Relaxed crystal structures

BaPt4Au (P-6m2), relaxed in r2SCAN:
{"group": "P-6m2", "cell": {"a": 5.614, "c": 4.357}, "sites": [["Ba", "1a", 0, 0, 0], ["Au", "1c", "1/3", "2/3", 0], ["Pt", "1e", "2/3", "1/3", 0], ["Pt", "3k", 0.5014, 0.4986, 0.5]]}

BaRhPt3Au (P-6m2), relaxed in r2SCAN:
{"group": "P-6m2", "cell": {"a": 5.566, "c": 4.363}, "sites": [["Ba", "1a", 0, 0, 0], ["Au", "1c", "1/3", "2/3", 0], ["Rh", "1e", "2/3", "1/3", 0], ["Pt", "3k", 0.503, 0.497, 0.5]]}

BaPt3CuAu (P-6m2), relaxed in r2SCAN:
{"group": "P-6m2", "cell": {"a": 5.578, "c": 4.297}, "sites": [["Ba", "1a", 0, 0, 0], ["Au", "1c", "1/3", "2/3", 0], ["Cu", "1e", "2/3", "1/3", 0], ["Pt", "3k", 0.505, 0.495, 0.5]]}

BaPt4Au (Cmmm), relaxed in r2SCAN:
{"group": "Cmmm", "cell": {"a": 5.54, "b": 10.005, "c": 4.332}, "sites": [["Ba", "2a", 0, 0, 0], ["Pt", "4i", 0, 0.3246, 0], ["Au", "2c", 0.5, 0, 0.5], ["Pt", "4f", 0.25, 0.25, 0.5]]}

BaSrRh3Au (R3m), relaxed in r2SCAN:
{"group": "R3m", "cell": {"a": 5.543, "c": 13.824}, "sites": [["Ba", "3a", 0, 0, 0.375], ["Sr", "3a", 0, 0, 0.6175], ["Au", "3a", 0, 0, -0.0052], ["Rh", "9b", 0.5002, 0.4998, 0.4959]]}

KBaPt3Au (R3m), relaxed in r2SCAN:
{"group": "R3m", "cell": {"a": 5.614, "c": 13.888}, "sites": [["Ba", "3a", 0, 0, 0.377], ["K", "3a", 0, 0, 0.6236], ["Au", "3a", 0, 0, -0.0022], ["Pt", "9b", 0.5001, 0.4999, 0.4991]]}
